Relaxed structures from a DFT study of the reaction Si-N + H2S → Si-SH + H-N of one molecule with one Si-N bond in hydrogenated amorphous silicon nitride (SiN:H) with 20% H (modelled as Si44N62H26)

They can include metastable forms, forms that only their symmetry keeps from distorting, and reference structures, such as a clean host or a free molecule. Many lattices were held, and may come from another functional. Learned potentials proposed many of the starting structures, and made any amorphous part.

A cell of the film with the gas or its products, at a minimum along the reaction's path (28 H, 62 N, 1 S and 44 Si atoms), relaxed in r2SCAN+rVV10:
135
Lattice="10.9457 0.0126 0.1342 0.0137 10.8447 -0.291 0.1327 -0.2902 11.6509" pbc="T T T"
N 7.65 4.166 0.025
Si 2.044 7.386 0.056
N 9.946 9.256 0.113
Si 4.774 0.743 0.159
N 4.498 4.037 0.325
N 3.525 6.44 0.332
N 9.436 6.47 0.347
N 1.014 3.146 0.536
N 6.434 6.492 0.514
H 1.995 2.828 0.608
Si 6.139 3.346 0.608
Si 7.931 5.667 0.847
H 8.033 0.065 1.036
Si 0.13 1.756 1.107
Si 10.167 7.87 1.167
N 5.021 8.691 1.274
N 1.203 0.387 1.357
N 0.95 7.507 1.379
Si 3.8 5.226 1.519
H 1.728 4.259 1.717
N 4.669 0.578 1.87
Si 5.823 7.305 1.903
H 3.234 2.639 2.033
N 2.398 4.764 2.332
N 5.861 3.209 2.393
H 9.397 7.982 2.401
H 7.458 8.77 2.438
Si 4.436 9.907 2.374
H 9.135 2.237 2.484
N 7.746 5.3 2.543
N 5.004 5.892 2.635
Si 1.52 10.644 2.637
Si 4.446 2.136 2.652
N 10.13 2.105 2.681
N 2.8 9.488 2.696
Si 1.606 8.162 2.87
N 6.931 8.085 2.99
H 8.587 5.048 3.06
N 0.421 9.394 3.125
Si 6.216 4.748 3.209
H 0.171 5.01 3.639
Si 1.651 5.129 3.805
N 1.294 1.176 3.918
N 5.217 10.104 3.921
N 1.959 6.883 4.019
Si 10.514 1.474 4.255
N 4.005 1.833 4.296
H 9.471 7.491 4.308
Si 6.26 8.821 4.392
N 9.355 0.152 4.522
Si 10.402 9.619 4.597
H 4.722 7.098 4.684
Si 2.379 2.119 4.945
Si 5.181 0.805 5.037
N 6.738 1.537 5.041
N 2.069 3.876 5.004
N 6.268 4.674 4.959
H 2.061 7.256 4.964
N 9.717 8.14 5.053
N 5.539 7.462 5.187
H 8.881 4.274 5.486
N 7.363 9.53 5.476
Si 7.953 0.331 5.565
Si 6.787 3.178 5.748
N 10.709 2.028 5.903
N 8.449 3.445 5.872
H 1.509 4.014 5.854
N 0.349 10.048 5.862
Si 6.367 6.182 5.984
H 3.098 9.63 5.994
Si 8.471 8.345 6.203
N 2.166 1.306 6.541
N 7.941 6.738 6.564
H 0.303 9.334 6.584
N 4.763 0.774 6.675
Si 0.531 0.788 6.757
Si 9.38 2.433 6.863
H 9.956 5.178 6.931
H 5.419 8.858 6.934
Si 3.263 0.059 7.007
N 8.454 0.94 7.113
H 2.955 6.339 7.241
N 6.105 3.174 7.378
N 5.624 5.92 7.502
N 9.012 9.083 7.63
Si 8.947 5.854 7.784
N 5.199 8.706 7.914
Si 5.288 1.795 7.986
H 9.879 3.078 8.067
H 1.059 5.21 8.099
N 3.102 6.624 8.213
Si 9.053 -0.13 8.378
N 10.637 0.563 8.444
Si 6.294 4.625 8.387
Si 4.751 7.138 8.416
H 8.483 8.617 8.418
H 7.791 2.4 8.536
N 3.351 -0.15 8.716
N 7.982 4.83 8.794
H 10.41 7.476 8.755
N 6.095 0.558 8.879
Si 5.007 10.109 8.854
N 9.913 6.622 8.998
Si 1.993 5.697 9.134
N 4.135 2.403 9.169
H 1.522 9.584 9.274
N 7.982 2.353 9.529
Si 2.973 1.251 9.653
N 1.4 1.941 9.651
N 5.382 4.711 9.821
Si 0.257 0.714 9.893
S 7.632 7.741 9.937
N 1.072 10.104 10.026
N 8.429 -0.212 10.078
Si 7.179 0.992 10.122
Si 8.611 3.781 10.115
N 2.449 4.321 10.102
N 4.945 7.307 10.115
Si 4.072 3.727 10.251
N 10.384 4.154 10.312
N 1.133 6.55 10.412
Si 1.023 3.377 10.516
Si 10.452 5.914 10.492
H 8.778 8.144 10.491
H 6.936 8.749 10.476
N 5.246 9.891 10.573
Si 5.254 5.936 11.046
H 10.895 9.028 11.126
N 3.291 0.745 11.271
Si 4.553 8.506 11.278
N 2.851 8.694 11.4
Si 2.168 10.274 11.355
Si 9.216 10.435 11.356
N 10.27 0.981 11.511
N 6.249 1.502 11.507

A cell of the film after the reaction (28 H, 62 N, 1 S and 44 Si atoms), relaxed in r2SCAN+rVV10:
135
Lattice="10.9457 0.0126 0.1342 0.0137 10.8447 -0.291 0.1327 -0.2902 11.6509" pbc="T T T"
N 7.534 4.08 -0.006
N 9.067 6.449 0.042
Si 2.008 7.42 -0.006
H 8.736 7.418 -0.03
N 9.897 9.272 0.046
Si 4.741 0.714 0.094
N 3.48 6.409 0.226
N 4.386 3.943 0.267
N 1 3.126 0.443
H 1.989 2.847 0.538
Si 6.044 3.28 0.545
N 6.359 6.48 0.471
H 7.916 0.422 0.588
Si 7.786 5.562 0.794
Si 0.118 1.739 1.011
H 7.69 9.405 1.231
N 1.185 0.346 1.268
N 1 7.666 1.338
N 4.987 8.646 1.284
Si 3.694 5.165 1.414
H 1.567 4.29 1.629
Si 10.283 8.672 1.657
N 4.603 0.552 1.808
Si 5.709 7.199 1.903
H 3.151 2.631 2.058
N 2.257 4.793 2.223
H 9.589 7.509 2.241
S 8.367 10.002 2.245
N 5.801 3.155 2.328
Si 4.43 9.897 2.349
H 9.179 2.325 2.439
N 7.704 5.155 2.485
Si 4.396 2.106 2.598
N 10.16 2.097 2.622
N 4.876 5.779 2.565
Si 1.528 10.671 2.551
H 7.573 8.253 2.71
N 2.78 9.523 2.743
Si 1.691 8.143 2.82
N 0.314 9.37 2.955
H 8.241 5.73 3.127
N 6.78 7.739 3.134
Si 6.139 4.681 3.156
H 0.141 5.06 3.715
Si 1.629 5.124 3.756
N 1.298 1.155 3.868
N 5.22 10.073 3.879
N 2 6.884 3.98
Si 10.538 1.508 4.213
N 4.011 1.793 4.247
H 9.515 7.513 4.205
Si 6.191 8.752 4.397
N 9.429 0.191 4.583
Si 10.401 9.623 4.576
H 4.576 7.133 4.763
Si 2.405 2.098 4.894
N 2.094 3.855 4.923
N 6.221 4.66 4.912
H 2.169 7.244 4.92
Si 5.201 0.782 4.981
N 6.749 1.53 4.981
N 9.718 8.132 4.99
N 5.379 7.49 5.295
H 8.895 4.221 5.363
N 7.358 9.497 5.406
Si 7.942 0.315 5.511
Si 6.787 3.175 5.705
N 0.476 10.022 5.734
N 8.449 3.45 5.845
H 1.558 4 5.787
N 10.744 2.058 5.867
H 3.138 9.607 5.936
Si 6.283 6.167 5.955
Si 8.442 8.303 6.129
H 0.507 9.291 6.442
N 2.2 1.289 6.481
N 7.88 6.719 6.511
N 4.791 0.755 6.618
Si 0.565 0.777 6.68
Si 9.387 2.423 6.815
Si 3.296 0.037 6.95
H 5.316 8.83 6.883
H 9.915 5.205 6.985
N 8.451 0.924 7.054
N 6.111 3.158 7.337
H 2.925 6.479 7.268
N 5.582 5.883 7.483
N 9.029 9.042 7.532
Si 8.866 5.877 7.787
Si 5.294 1.778 7.938
N 5.255 8.69 7.888
H 9.855 3.05 8.041
H 1.016 5.333 8.038
Si 9.061 -0.168 8.278
N 10.658 0.513 8.336
N 3.101 6.688 8.254
Si 6.253 4.596 8.365
Si 4.782 7.141 8.407
H 8.826 8.503 8.377
H 7.872 2.324 8.511
H 10.485 7.368 8.621
N 3.374 -0.178 8.653
N 6.098 0.549 8.824
N 7.918 4.859 8.817
Si 5.039 10.089 8.82
N 9.76 6.758 8.996
N 4.113 2.39 9.092
Si 1.956 5.737 9.111
H 1.529 9.55 9.178
N 1.395 1.934 9.548
N 7.997 2.326 9.515
Si 2.965 1.227 9.573
N 8.444 10.558 9.628
Si 0.276 0.687 9.788
N 5.327 4.685 9.791
N 1.077 10.075 9.924
N 2.397 4.32 10.008
Si 7.183 0.945 10.076
Si 8.56 3.781 10.11
N 5.101 7.321 10.078
Si 4.011 3.702 10.183
N 10.346 4.174 10.287
Si 0.985 3.364 10.428
Si 10.365 5.948 10.437
N 1.062 6.565 10.377
N 5.293 9.878 10.536
Si 5.218 5.928 10.986
H 10.721 8.748 10.976
N 3.268 0.718 11.191
Si 4.622 8.493 11.237
Si 2.167 10.236 11.249
Si 9.199 10.475 11.2
N 2.902 8.681 11.294
N 10.295 0.987 11.387
N 6.189 1.471 11.423

A cell of the film with the gas or its products, at a minimum along the reaction's path (28 H, 62 N, 1 S and 44 Si atoms), relaxed in r2SCAN+rVV10:
135
Lattice="11.3956 -0.1484 0.1518 -0.1483 11.091 -0.0746 0.1514 -0.0749 10.7624" pbc="T T T"
N 1.577 4.806 0.124
N 5.413 7.794 0.07
N 7.572 5.626 0.218
Si 8.657 2.402 0.375
N 1.568 10.558 0.395
N 5.706 3.732 0.5
N 6.069 10.302 0.466
N 9.859 1.199 0.557
H 2.573 10.541 0.573
H 3.958 4.872 0.651
Si 3.691 7.732 0.705
Si 11.031 2.398 0.763
N 9.771 3.653 0.921
Si 6.591 6.921 0.992
N 7.284 1.684 1.08
N 0.538 7.428 1.127
Si 7.551 9.712 1.116
Si 0.703 9.273 1.249
H 3.62 9.098 1.303
N 10.535 9.868 1.347
N 3.291 3.052 1.466
Si 8.775 4.981 1.455
Si 1.695 3.87 1.598
N 7.597 8.112 1.721
N 0.723 2.422 1.895
H 3.254 6.93 1.875
Si 6.003 4.37 2.161
N 5.743 6.091 2.279
N 9.562 6.24 2.299
N 0.585 4.826 2.547
Si 11.289 6.257 2.518
N 8.074 10.734 2.451
H 5.074 0.073 2.643
N 7.701 4.218 2.592
Si 7.219 1.107 2.725
Si 9.76 10.333 2.826
N 5.415 1.005 2.896
Si 4.114 2.206 2.873
N 1.285 9.233 2.854
Si 8.641 7.572 3.024
H 1.714 10.11 3.13
Si 0.962 1.547 3.305
N 5.024 3.622 3.428
N 2.721 1.368 3.533
N 9.768 8.772 3.581
N 11.215 0.13 3.723
H 5.086 8.231 3.682
Si 5.762 6.921 3.84
N 0.161 7.014 3.92
Si 0.023 8.676 3.907
N 7.913 1.989 4.088
Si 0.134 4.145 4.1
Si 8.199 3.753 4.187
N 7.456 7.17 4.228
H 2.963 0.879 4.4
N 0.444 2.542 4.596
N 9.834 4.321 4.792
Si 5.294 4.3 5.009
N 1.437 4.879 4.982
N 4.869 6.029 5.093
H 7.773 6.72 5.086
N 7.001 4.35 5.305
Si 1.018 6.471 5.265
Si 10.869 10.861 5.338
N 9.314 -0.02 5.434
N 0.251 9.436 5.426
Si 8.035 1.153 5.617
N 2.355 7.471 5.57
H 6.899 10.135 5.582
H 1.852 4.409 5.784
H 2.741 10.097 6.046
H 8.801 10.341 5.971
N 6.911 -0.07 6.147
Si 1.77 8.998 6.214
Si 0.573 2.387 6.292
H 5.034 2.383 6.306
N 4.639 3.33 6.3
Si 3.764 6.696 6.287
Si 10.16 4.874 6.473
N 0.216 0.726 6.657
N 11.211 6.29 6.689
H 1.966 2.59 6.777
H 4.341 0.115 6.895
N 7.847 2.393 6.885
Si 7.353 4.069 6.977
N 11.011 3.499 7.144
H 9.667 9.08 7.103
N 8.697 5.102 7.318
N 3.44 5.343 7.352
N 4.146 7.934 7.453
H 5.126 8.161 7.649
N 4.884 0.466 7.684
N 9.283 9.805 7.711
Si 6.285 10.871 7.712
H 0.091 3.978 7.836
Si 4.464 4.04 7.886
H 8.556 5.941 7.875
N 1.501 8.518 7.859
H 2.344 1.17 7.992
Si 0.137 7.397 7.958
Si 10.578 0 8.12
H 2.902 5.729 8.127
H 10.284 2.228 8.247
H 1.478 4.21 8.363
N 6.196 4.32 8.354
H 10.354 8.01 8.434
N 9.753 1.389 8.517
Si 8.18 1.912 8.499
N 6.549 9.303 8.509
N 2.476 0.478 8.724
Si 3.027 8.447 8.721
H 8.387 7.606 8.904
Si 8.244 9.08 8.884
N 7.116 0.745 9.062
Si 4.066 0.243 9.158
N 3.636 3.226 9.242
N 0.354 6.294 9.229
H 10.973 5.497 9.509
N 4.028 9.671 9.503
N 11.197 10.571 9.475
Si 1.945 3.558 9.567
N 8.186 3.105 9.713
Si 1.332 0.446 9.944
Si 6.962 4.246 10.011
Si 5.598 9.186 9.995
N 0.972 2.216 10.079
H 5.447 5.651 10.208
N 2.594 7.627 10.168
S 4.136 5.624 10.374
N 8.65 9.755 10.406
N 4.815 1.15 10.456
Si 1.347 6.491 10.574
Si 6.476 0.736 10.7
Si 4.425 2.777 10.778
Si 10.079 10.575 10.756

A cell of the film with the gas or its products, at a minimum along the reaction's path (28 H, 62 N, 1 S and 44 Si atoms), relaxed in r2SCAN+rVV10:
135
Lattice="11.3956 -0.1484 0.1518 -0.1483 11.091 -0.0746 0.1514 -0.0749 10.7624" pbc="T T T"
Si 4.21 2.944 0.114
Si 9.881 10.671 0.11
N 1.47 4.718 0.204
N 7.592 5.61 0.287
Si 8.579 2.387 0.493
N 5.561 3.934 0.539
N 1.537 10.489 0.461
Si 3.762 7.174 0.571
N 5.93 10.215 0.585
N 9.805 1.203 0.689
H 2.533 10.513 0.677
Si 10.99 2.402 0.839
N 9.72 3.634 1.006
Si 6.585 6.869 1
H 3.56 5.839 1.129
N 7.175 1.676 1.19
N 0.674 7.389 1.165
Si 7.47 9.73 1.209
Si 0.672 9.237 1.341
N 10.495 9.834 1.428
Si 8.756 4.969 1.521
N 3.245 3.025 1.57
H 3.45 8.212 1.58
Si 1.67 3.832 1.679
N 7.563 8.102 1.705
N 0.675 2.396 1.976
Si 5.922 4.419 2.229
N 5.68 6.137 2.317
N 9.601 6.247 2.279
N 0.588 4.805 2.637
Si 11.327 6.238 2.556
N 8.001 10.719 2.559
N 7.645 4.243 2.671
H 4.998 0.045 2.834
Si 7.143 1.092 2.84
Si 9.707 10.317 2.907
N 5.349 0.987 3.026
Si 4.055 2.196 2.964
Si 8.647 7.555 2.978
N 1.228 9.224 2.955
H 1.625 10.116 3.227
Si 0.905 1.523 3.389
N 4.985 3.624 3.505
N 2.667 1.338 3.62
N 9.717 8.749 3.635
N 11.144 0.113 3.824
H 5.194 8.295 3.799
Si 5.764 6.931 3.876
N 0.122 6.989 3.976
Si -0.039 8.65 3.996
N 7.497 7.048 4.145
N 7.846 1.978 4.195
Si 0.115 4.124 4.178
Si 8.152 3.737 4.264
H 2.906 0.853 4.489
N 0.411 2.52 4.683
H 7.905 6.401 4.812
N 9.8 4.294 4.862
Si 5.242 4.318 5.086
N 1.421 4.857 5.063
N 4.807 6.043 5.097
Si 0.974 6.448 5.333
N 6.968 4.356 5.413
Si 10.788 10.82 5.438
N 9.231 -0.062 5.53
N 0.156 9.393 5.528
N 2.285 7.477 5.641
Si 7.963 1.123 5.725
H 6.774 10.118 5.7
H 1.789 4.4 5.896
H 8.703 10.284 6.037
H 2.59 10.123 6.175
N 6.831 -0.082 6.266
H 7.052 6.291 6.27
Si 3.74 6.757 6.325
Si 1.681 8.975 6.335
Si 0.556 2.332 6.372
H 4.911 2.417 6.402
N 4.574 3.386 6.402
Si 10.151 4.801 6.557
N 0.139 0.692 6.751
H 1.96 2.501 6.842
N 11.181 6.228 6.756
S 7.033 7.496 6.844
N 7.773 2.351 6.999
H 4.255 -0.013 7.052
Si 7.338 4.027 7.085
N 11.007 3.437 7.22
H 9.518 9.091 7.218
N 4.036 8.088 7.425
N 8.736 4.962 7.484
N 3.514 5.479 7.498
H 4.991 8.388 7.599
N 4.797 0.378 7.823
Si 6.222 10.861 7.84
H 8.56 5.895 7.852
N 9.198 9.818 7.858
Si 4.459 4.13 7.986
H 6.542 6.973 7.98
Si 0.035 7.329 8.04
N 1.406 8.451 7.985
H 2.318 1.122 8.076
H 11.426 3.767 8.093
Si 10.504 0.003 8.231
H 10.203 2.233 8.302
H 1.458 4.196 8.41
N 6.181 4.365 8.437
H 3.155 5.922 8.35
H 10.214 7.92 8.416
N 9.692 1.401 8.632
Si 8.106 1.896 8.629
N 6.482 9.325 8.677
N 2.426 0.448 8.828
Si 2.967 8.355 8.781
Si 8.185 9.117 9.063
N 7.031 0.74 9.184
Si 3.995 0.179 9.306
H 8.359 7.672 9.301
N 3.628 3.429 9.388
N 0.191 6.272 9.358
Si 1.9 3.56 9.637
N 11.133 10.565 9.58
N 3.905 9.572 9.674
N 8.078 3.084 9.844
H 10.719 5.647 9.761
Si 1.277 0.425 10.036
N 2.784 7.116 9.989
Si 6.903 4.296 10.086
Si 5.493 9.073 10.1
N 0.936 2.187 10.151
N 8.552 9.901 10.532
N 4.726 1.185 10.559
Si 1.345 6.349 10.588
N 5.526 7.448 10.702
Si 6.368 0.695 10.813

A cell of the film after the reaction (28 H, 62 N, 1 S and 44 Si atoms), relaxed in r2SCAN+rVV10:
135
Lattice="11.3956 -0.1484 0.1518 -0.1483 11.091 -0.0746 0.1514 -0.0749 10.7624" pbc="T T T"
N 1.528 4.776 0.078
N 5.405 7.76 0.062
N 7.605 5.638 0.226
Si 8.652 2.399 0.385
N 1.568 10.518 0.356
N 6.029 10.324 0.495
H 2.581 10.439 0.452
N 9.853 1.188 0.551
N 5.788 3.718 0.56
Si 11.034 2.377 0.715
Si 3.701 7.567 0.671
N 9.788 3.642 0.917
Si 6.596 6.917 0.984
N 7.293 1.674 1.11
N 0.573 7.419 1.107
Si 7.528 9.731 1.122
Si 0.711 9.257 1.234
H 3.575 8.92 1.309
N 10.544 9.863 1.333
Si 8.809 4.989 1.448
N 3.33 3.285 1.557
Si 1.583 3.92 1.567
N 7.585 8.127 1.719
N 0.768 2.408 1.834
H 3.778 4.187 1.786
H 3.229 6.757 1.828
Si 6.085 4.383 2.173
N 5.778 6.092 2.296
N 9.571 6.27 2.281
N 0.534 4.838 2.543
Si 11.288 6.288 2.506
N 8.087 10.733 2.46
N 7.761 4.228 2.612
H 5.106 0.068 2.668
Si 7.258 1.108 2.75
N 1.284 9.239 2.844
Si 9.776 10.335 2.811
N 5.452 0.991 2.949
Si 4.19 2.196 2.951
Si 8.645 7.593 3.012
H 1.713 10.118 3.104
Si 0.976 1.56 3.277
N 5.083 3.632 3.441
N 2.751 1.365 3.483
N 9.781 8.781 3.574
N 11.226 0.148 3.709
H 5.108 8.253 3.664
Si 5.787 6.947 3.838
N 0.173 7.023 3.912
Si 0.034 8.685 3.905
N 7.931 1.997 4.112
Si 0.137 4.168 4.109
Si 8.229 3.761 4.21
N 7.477 7.196 4.232
H 2.996 0.742 4.259
N 0.471 2.56 4.566
N 9.85 4.337 4.803
Si 5.326 4.339 5.022
N 1.46 4.896 4.958
N 4.891 6.061 5.087
H 7.798 6.748 5.089
N 7.029 4.369 5.321
Si 1.037 6.486 5.257
Si 10.865 10.864 5.324
N 9.307 -0.033 5.412
N 0.254 9.448 5.421
Si 8.036 1.149 5.64
N 2.365 7.502 5.551
H 6.888 10.133 5.629
H 1.88 4.425 5.758
H 8.79 10.304 5.915
H 2.734 10.128 6.04
N 6.91 -0.066 6.183
Si 1.776 9.018 6.215
Si 0.578 2.388 6.27
H 5.013 2.417 6.301
N 4.634 3.37 6.28
Si 3.776 6.738 6.276
Si 10.172 4.884 6.483
N 0.192 0.739 6.643
N 11.232 6.291 6.678
H 1.969 2.586 6.755
H 4.317 0.14 6.939
N 7.844 2.391 6.9
Si 7.367 4.067 6.994
N 11.006 3.489 7.123
H 9.622 9.085 7.104
N 8.716 5.098 7.344
N 3.434 5.394 7.33
N 4.155 7.989 7.431
H 5.135 8.204 7.64
N 4.877 0.502 7.711
N 9.241 9.815 7.706
Si 6.264 10.887 7.748
H 0.065 3.942 7.836
Si 4.439 4.08 7.865
H 8.556 5.959 7.862
Si 0.137 7.413 7.944
N 1.509 8.524 7.858
H 2.337 1.16 7.991
Si 10.546 0.005 8.104
H 10.242 2.229 8.189
H 3.039 5.819 8.171
H 1.422 4.254 8.336
N 6.2 4.303 8.355
H 10.347 8.035 8.364
N 9.733 1.394 8.512
Si 8.156 1.915 8.524
N 6.522 9.317 8.54
N 2.462 0.432 8.69
Si 3.04 8.46 8.722
H 8.376 7.614 8.903
Si 8.215 9.088 8.891
N 7.08 0.766 9.105
N 3.564 3.13 9.099
Si 4.053 0.306 9.191
N 0.301 6.329 9.234
Si 1.912 3.54 9.496
H 10.887 5.577 9.537
N 4.01 9.707 9.533
N 11.167 10.554 9.451
N 8.187 3.113 9.729
Si 1.318 0.406 9.906
H 5.402 5.752 9.875
N 0.965 2.186 10.031
Si 6.973 4.272 10.028
Si 5.564 9.19 10.032
N 2.643 7.541 10.117
S 4.2 5.407 10.335
N 8.623 9.764 10.412
N 4.766 1.274 10.501
Si 1.357 6.473 10.534
Si 6.42 0.78 10.743
Si 4.442 3.001 10.677
Si 10.066 10.562 10.747
